Relaxed surfaces of SnTi3N2 (P63/mmc)

Miller indices refer to the conventional cell with roughly a = 3.1 Å, c = 18.6 Å. A slab's termination, or an adsorbate's site, needn't be the most stable one. Unless it was free, the lattice is the bulk crystal's, which may come from another functional.

A (10-10) slab with Ti2 beyond the crystal's formula (N16Sn8Ti26), relaxed in r2SCAN:
50
Lattice="3.0582 0 0 0 18.6742 0 0 0 25.2939" pbc="T T F"
Sn 0 4.669 7.126
Ti 0 0.095 7.642
Ti 0 9.242 7.642
N 1.529 10.459 8.247
N 1.529 17.553 8.247
Ti 1.529 2.42 8.277
Ti 1.529 6.917 8.277
Ti 0 11.555 9.122
Ti 0 16.457 9.122
N 0 1.347 9.214
N 0 7.99 9.214
Sn 1.529 14.006 9.364
Sn 1.529 4.669 10.018
Ti 1.529 0.098 10.081
Ti 1.529 9.239 10.081
N 0 10.528 10.88
N 0 17.484 10.88
Ti 0 2.39 10.982
Ti 0 6.947 10.982
Ti 1.529 11.698 11.689
Ti 1.529 16.313 11.689
N 1.529 1.276 11.846
N 1.529 8.061 11.846
Sn 0 14.006 12.371
Ti 0 0 12.647
Ti 0 9.337 12.647
Sn 0 4.669 12.923
N 1.529 10.614 13.448
N 1.529 17.398 13.448
Ti 1.529 2.361 13.605
Ti 1.529 6.976 13.605
Ti 0 11.727 14.312
Ti 0 16.284 14.312
N 0 1.191 14.414
N 0 8.147 14.414
Ti 1.529 9.435 15.213
Ti 1.529 18.576 15.213
Sn 1.529 14.006 15.276
Sn 1.529 4.669 15.93
N 0 10.684 16.08
N 0 17.327 16.08
Ti 0 2.217 16.172
Ti 0 7.12 16.172
N 1.529 1.121 17.047
N 1.529 8.216 17.047
Ti 1.529 11.757 17.017
Ti 1.529 16.254 17.017
Ti 0 9.432 17.652
Ti 0 18.579 17.652
Sn 0 14.006 18.168

A (10-10) slab with Sn2Ti4 beyond the crystal's formula (N32Sn18Ti52), relaxed in r2SCAN:
102
Lattice="3.0582 0 0 0 37.3484 0 0 0 25.2939" pbc="T T F"
Sn 0 4.685 7.143
Sn 0 14.001 7.052
Sn 0 23.328 7.061
Ti 0 0.112 7.646
Ti 0 9.252 7.643
Ti 0 18.735 7.618
Ti 0 27.932 7.621
N 1.529 17.543 8.244
Ti 1.529 21.061 8.244
Ti 1.529 25.595 8.238
N 1.529 29.141 8.231
N 1.529 36.242 8.246
Ti 1.529 2.436 8.289
Ti 1.529 6.936 8.291
N 1.529 10.454 8.259
Ti 0 11.581 9.07
Ti 0 16.424 9.07
Ti 0 30.231 9.119
Ti 0 35.139 9.116
N 0 1.36 9.223
N 0 8.008 9.225
N 0 19.994 9.185
N 0 26.667 9.179
Sn 1.529 32.688 9.344
Sn 1.529 14.003 9.715
Sn 1.529 23.33 9.916
Sn 1.529 4.685 10.035
Ti 1.529 0.106 10.084
Ti 1.529 9.258 10.091
Ti 1.529 18.757 10.068
Ti 1.529 27.907 10.059
N 0 10.566 10.878
N 0 17.454 10.869
Ti 0 25.612 10.945
N 0 29.191 10.871
N 0 36.163 10.878
Ti 0 2.399 10.992
Ti 0 6.973 10.992
Ti 0 21.043 10.951
Ti 1.529 11.716 11.705
Ti 1.529 16.308 11.7
Ti 1.529 30.357 11.682
Ti 1.529 34.987 11.68
N 1.529 19.938 11.833
N 1.529 26.727 11.822
N 1.529 1.281 11.851
N 1.529 8.079 11.86
Sn 0 32.672 12.351
Ti 0 0 12.647
Sn 0 14.014 12.553
Ti 0 18.674 12.647
Ti 0 28.002 12.625
Ti 0 9.346 12.669
Sn 0 23.335 12.741
Sn 0 4.677 12.943
N 1.529 29.269 13.434
N 1.529 36.068 13.443
N 1.529 10.621 13.472
N 1.529 17.41 13.461
Ti 1.529 2.361 13.614
Ti 1.529 6.991 13.612
Ti 1.529 21.04 13.593
Ti 1.529 25.633 13.589
Ti 0 11.737 14.349
Ti 0 16.305 14.343
Ti 0 30.376 14.302
Ti 0 34.949 14.302
N 0 1.186 14.416
N 0 8.157 14.423
N 0 19.894 14.425
N 0 26.782 14.416
Ti 1.529 9.441 15.235
Ti 1.529 18.592 15.226
Ti 1.529 28.09 15.203
Ti 1.529 37.243 15.21
Sn 1.529 32.664 15.259
Sn 1.529 14.019 15.378
Sn 1.529 23.346 15.578
Sn 1.529 4.66 15.95
N 0 10.682 16.115
N 0 17.354 16.109
N 0 29.34 16.069
N 0 35.989 16.071
Ti 0 2.209 16.178
Ti 0 7.117 16.175
Ti 0 20.924 16.224
Ti 0 25.767 16.224
N 1.529 1.106 17.048
Ti 1.529 16.287 17.05
N 1.529 19.805 17.05
N 1.529 26.894 17.035
Ti 1.529 30.412 17.003
Ti 1.529 34.912 17.005
N 1.529 8.207 17.063
Ti 1.529 11.753 17.056
Ti 0 37.236 17.647
Ti 0 9.417 17.673
Ti 0 18.614 17.676
Ti 0 28.096 17.651
Sn 0 14.02 18.233
Sn 0 23.347 18.242
Sn 0 32.663 18.151

A (10-10) slab with Sn2Ti2 beyond the crystal's formula (N16Sn10Ti26), relaxed in r2SCAN:
52
Lattice="3.0582 0 0 0 18.6742 0 0 0 25.2939" pbc="T T F"
Sn 0 14.006 7.046
Sn 0 4.669 7.076
Ti 0 0.071 7.622
Ti 0 9.266 7.622
N 1.529 10.459 8.244
N 1.529 17.552 8.244
Ti 1.529 2.399 8.254
Ti 1.529 6.938 8.254
Ti 0 11.581 9.067
Ti 0 16.43 9.067
N 0 1.329 9.191
N 0 8.008 9.191
Sn 1.529 14.006 9.707
Sn 1.529 4.669 9.928
Ti 1.529 0.089 10.07
Ti 1.529 9.248 10.07
N 0 10.554 10.868
N 0 17.457 10.868
Ti 0 2.377 10.958
Ti 0 6.96 10.958
Ti 1.529 11.704 11.696
Ti 1.529 16.307 11.696
N 1.529 1.267 11.837
N 1.529 8.07 11.837
Sn 0 14.006 12.543
Ti 0 0 12.647
Ti 0 9.337 12.647
Sn 0 4.669 12.751
N 1.529 10.604 13.457
N 1.529 17.407 13.457
Ti 1.529 2.367 13.598
Ti 1.529 6.97 13.598
Ti 0 11.714 14.336
Ti 0 16.297 14.336
N 0 1.217 14.426
N 0 8.12 14.426
Ti 1.529 9.426 15.224
Ti 1.529 18.586 15.224
Sn 1.529 14.006 15.365
Sn 1.529 4.669 15.587
N 0 10.666 16.103
N 0 17.345 16.103
Ti 0 2.244 16.226
Ti 0 7.093 16.226
N 1.529 1.122 17.05
N 1.529 8.215 17.05
Ti 1.529 11.736 17.04
Ti 1.529 16.275 17.04
Ti 0 9.408 17.672
Ti 0 18.603 17.672
Sn 0 4.669 18.248
Sn 0 14.006 18.218

A (10-10) slab with N2Sn12Ti2 beyond the crystal's formula (N34Sn28Ti50), relaxed in r2SCAN:
112
Lattice="6.1164 0 0 0 18.6742 0 0 0 30.5909" pbc="T T F"
Sn 4.392 11.477 8.207
Sn 4.602 2.104 8.346
Sn 1.549 2.349 8.289
Sn 1.349 11.85 8.336
N 0.02 8.302 9.364
Sn 1.548 4.897 9.505
Sn 4.526 14.041 9.505
Sn 1.47 14.472 9.517
Sn 4.598 4.724 9.639
Ti 4.682 9.328 10.124
Ti 1.453 9.372 10.121
Ti 4.578 18.665 10.304
Ti 0.021 7.028 10.741
Ti 0.053 2.352 11.009
Ti 3.007 2.382 11.018
Ti 3.065 6.959 11.002
N 3.066 10.501 10.978
N 6.106 10.491 11.015
N 3.163 17.515 10.996
N 5.997 17.52 10.995
Ti 1.52 16.604 11.576
Ti 1.536 11.603 11.707
Ti 4.572 11.586 11.718
N 4.582 1.305 11.843
N 4.596 8.044 11.796
N 1.536 8.051 11.781
Ti 4.581 16.383 11.835
N 1.533 1.348 11.885
Sn 0.02 14.006 12.288
Sn 3.026 14.006 12.296
Sn 0.014 4.687 12.515
Sn 3.068 4.677 12.605
Ti 0.026 0.095 12.694
Ti 3.027 0.098 12.694
Ti 0.007 9.25 12.697
Ti 3.06 9.283 12.698
N 1.53 10.571 13.511
N 4.584 10.555 13.517
N 1.526 17.463 13.486
N 4.583 17.47 13.53
Ti 4.59 2.372 13.61
Ti 1.531 6.967 13.589
Ti 4.595 6.963 13.584
Ti 1.531 2.42 13.661
Ti 0.019 16.309 14.347
Ti 3.033 16.306 14.349
Ti 3.059 11.694 14.371
Ti 6.106 11.685 14.378
N 3.061 1.264 14.486
N 6.114 1.263 14.487
N 0.002 8.069 14.47
N 3.06 8.075 14.475
Sn 1.526 13.99 15.183
Sn 4.581 14.003 15.181
Ti 1.529 0 15.295
Ti 4.587 0 15.295
Ti 1.529 9.337 15.295
Ti 4.587 9.337 15.295
Sn 1.532 4.684 15.408
Sn 4.594 4.671 15.41
N 3.056 10.605 16.121
N 6.115 10.599 16.116
N 3.061 17.411 16.104
N 6.113 17.41 16.105
Ti 0.026 2.368 16.242
Ti 3.039 2.365 16.243
Ti -0.001 6.98 16.22
Ti 3.068 6.989 16.213
Ti 1.528 16.255 16.93
Ti 1.527 11.707 17.002
Ti 4.58 11.711 17.007
Ti 4.585 16.303 16.981
N 1.532 1.211 17.105
N 4.592 1.205 17.061
N 1.528 8.103 17.08
N 4.59 8.12 17.074
Ti 3.052 9.424 17.894
Ti 6.114 9.391 17.893
Ti 0.031 18.576 17.897
Ti 3.032 18.579 17.897
Sn 6.106 13.997 17.986
Sn 3.044 13.987 18.076
Sn 0.032 4.668 18.295
Sn 3.039 4.669 18.303
N 1.525 17.327 18.706
N 4.593 17.369 18.748
Ti 4.594 2.291 18.756
N 1.523 10.623 18.81
N 4.578 10.63 18.795
Ti 1.523 7.072 18.883
Ti 4.603 7.088 18.873
Ti 1.538 2.07 19.015
N 3.177 1.155 19.596
N 6.012 1.159 19.595
N 3.069 8.184 19.576
N 6.109 8.173 19.613
Ti 6.109 11.715 19.589
Ti 0.051 16.292 19.573
Ti 3.005 16.322 19.582
Ti 3.037 11.646 19.85
Ti 4.596 0.009 20.287
Ti 1.605 9.302 20.47
Ti 4.492 9.347 20.467
Sn 4.577 13.95 20.952
Sn 1.588 4.203 21.074
Sn 4.649 4.633 21.085
Sn 1.51 13.777 21.086
N 3.038 10.372 21.226
Sn 4.572 16.571 22.245
Sn 1.709 6.824 22.255
Sn 1.509 16.326 22.302
Sn 4.783 7.197 22.383
